Relaxed surfaces of TiK2F6 (P-3m1)

Miller indices refer to the conventional cell with roughly a = 5.7 Å, c = 4.6 Å. A slab's termination, or an adsorbate's site, needn't be the most stable one. Unless it was free, the lattice is the bulk crystal's, which may come from another functional.

A (0001) slab (18 F, 6 K and 3 Ti atoms), relaxed in r2SCAN+rVV10+U:
27
Lattice="5.6581 0 0 -2.8291 4.9001 0 0 0 27.3439" pbc="T T F"
K 2.829 1.633 7.97
F 0 1.536 8.068
F -1.499 4.132 8.068
F 1.499 4.132 8.068
Ti 0 0 9.115
F 1.356 0.783 10.166
F 4.302 0.783 10.166
F 2.829 3.335 10.166
K 0 3.267 10.474
K 2.829 1.633 12.33
F 0 1.559 12.632
F -1.479 4.121 12.632
F 1.479 4.121 12.632
Ti 0 0 13.672
F 1.35 0.779 14.711
F 4.308 0.779 14.711
F 2.829 3.341 14.711
K 0 3.267 15.014
K 2.829 1.633 16.869
F 0 1.565 17.178
F -1.473 4.117 17.178
F 1.473 4.117 17.178
Ti 0 0 18.229
F 1.33 0.768 19.276
F 4.328 0.768 19.276
F 2.829 3.364 19.276
K 0 3.267 19.373

A (10-11) slab (24 F, 8 K and 4 Ti atoms), relaxed in r2SCAN+rVV10+U:
36
Lattice="5.6581 0 0 -2.8291 6.6816 0 0 0 28.1385" pbc="T T F"
F -1.434 6.561 7.798
F 1.434 6.561 7.798
F 0 1.89 8.794
Ti 0 0.02 8.976
K 2.829 2.031 9.028
F 2.829 4.798 9.188
K 0 4.694 9.288
F 1.318 0.088 10.356
F 4.34 0.088 10.356
F 1.353 2.964 11.117
F 4.305 2.964 11.117
F 0 4.939 12.116
K 2.829 5.221 12.261
Ti 0 3.087 12.414
K 2.829 0.959 12.514
F 0 1.241 12.705
F -1.349 3.223 13.702
F 1.349 3.223 13.702
F -1.349 6.041 14.436
F 1.349 6.041 14.436
F 2.829 1.342 15.434
K 0 1.623 15.625
Ti 0 6.177 15.725
K 2.829 4.043 15.877
F 0 4.325 16.023
F -1.353 6.3 17.021
F 1.353 6.3 17.021
F 1.511 2.495 17.782
F 4.147 2.495 17.782
K 0 4.57 18.85
F 2.829 4.466 18.951
K 0 0.552 19.11
Ti 2.829 2.563 19.163
F 2.829 0.692 19.344
F 1.434 2.703 20.34
F 4.224 2.703 20.34

A (10-12) slab (30 F, 10 K and 5 Ti atoms), relaxed in r2SCAN+rVV10+U:
45
Lattice="5.6581 0 0 0 10.8017 0 0 0 26.3447" pbc="T T F"
F 1.392 0.356 7.832
F 4.266 0.356 7.832
K 2.829 8.92 8.653
F 0 9.08 8.698
Ti 0 0.122 9.004
F 0 1.977 9.391
K 2.829 1.973 9.628
F 1.492 6.633 9.811
F 4.166 6.633 9.811
F 1.332 10.589 10.339
F 4.326 10.589 10.339
F 2.829 4.5 10.649
K 0 4.382 10.695
Ti 2.829 6.353 11.064
F 2.829 8.196 11.404
K 0 8.446 11.585
F 1.355 2.216 11.914
F 4.303 2.216 11.914
F 1.491 6.027 12.347
F 4.167 6.027 12.347
K 2.829 10.664 12.614
F 0 0.064 12.865
Ti 0 1.91 13.172
F 0 3.757 13.48
K 2.829 3.958 13.73
F 1.491 8.595 13.997
F 4.167 8.595 13.997
F 1.355 1.604 14.431
F 4.303 1.604 14.431
K 0 6.176 14.76
F 2.829 6.426 14.941
Ti 2.829 8.269 15.28
K 0 10.241 15.649
F 2.829 10.122 15.696
F 1.332 4.033 16.005
F 4.326 4.033 16.005
F 1.492 7.989 16.533
F 4.166 7.989 16.533
K 2.829 1.847 16.716
F 0 1.843 16.954
Ti 0 3.698 17.341
F 0 5.542 17.646
K 2.829 5.702 17.692
F 1.392 3.464 18.513
F 4.266 3.464 18.513

A (10-10) slab (18 F, 6 K and 3 Ti atoms), relaxed in r2SCAN+rVV10+U:
27
Lattice="4.5424 0 0 0 5.6581 0 0 0 28.6268" pbc="T T F"
F 3.491 0 7.857
K 3.166 2.829 7.999
F 1.019 1.406 8.621
F 1.019 4.252 8.621
Ti 0.033 0 9.361
F 3.523 1.334 10.194
F 3.523 4.324 10.194
F 1.078 0 10.924
K 1.337 2.829 11.081
K 3.2 0 12.653
F 3.501 2.829 12.756
F 1.039 1.479 13.532
F 1.039 4.179 13.532
Ti 0 2.829 14.313
F 3.504 1.479 15.095
F 3.504 4.179 15.095
F 1.041 2.829 15.871
K 1.343 0 15.974
K 3.205 2.829 17.546
F 3.464 0 17.703
F 1.019 1.334 18.433
F 1.019 4.324 18.433
Ti 4.509 0 19.266
F 3.524 1.406 20.006
F 3.524 4.252 20.006
K 1.377 2.829 20.628
F 1.051 0 20.77

A (20-21) slab (30 F, 10 K and 5 Ti atoms), relaxed in r2SCAN+rVV10+U:
45
Lattice="5.6581 0 0 -2.8291 10.322 0 0 0 26.5446" pbc="T T F"
F -1.431 9.666 7.812
F 1.431 9.666 7.812
F 0 1.556 8.108
K 2.829 1.774 8.321
Ti 2.829 10.202 8.874
F 2.829 8.469 9.701
K 0 8.444 9.814
F 1.398 3.448 9.918
F 4.26 3.448 9.918
F 1.32 0.399 10.16
F 4.338 0.399 10.16
F 0 5.676 10.19
K 2.829 5.922 10.46
Ti 0 3.987 11.022
F 0 2.345 11.937
K 2.829 2.019 11.963
F -1.351 7.471 12.085
F 1.351 7.471 12.085
F 1.328 4.543 12.251
F 4.33 4.543 12.251
F 0 9.661 12.425
K 2.829 9.982 12.444
Ti 0 7.996 13.272
K 2.829 6.01 14.101
F 0 6.331 14.12
F 1.501 1.127 14.293
F 4.157 1.127 14.293
F -1.351 8.521 14.46
F 1.351 8.521 14.46
F 2.829 3.324 14.608
K 0 3.651 14.582
Ti 2.829 1.683 15.522
K 2.829 10.069 16.084
F 1.509 5.27 16.384
F 4.149 5.27 16.384
F 0 10.316 16.354
F 1.431 2.221 16.626
F 4.227 2.221 16.626
K 0 7.548 16.731
F 2.829 7.523 16.844
Ti 2.829 5.79 17.67
K 0 3.896 18.224
F 2.829 4.114 18.436
F -1.431 6.326 18.733
F 1.431 6.326 18.733
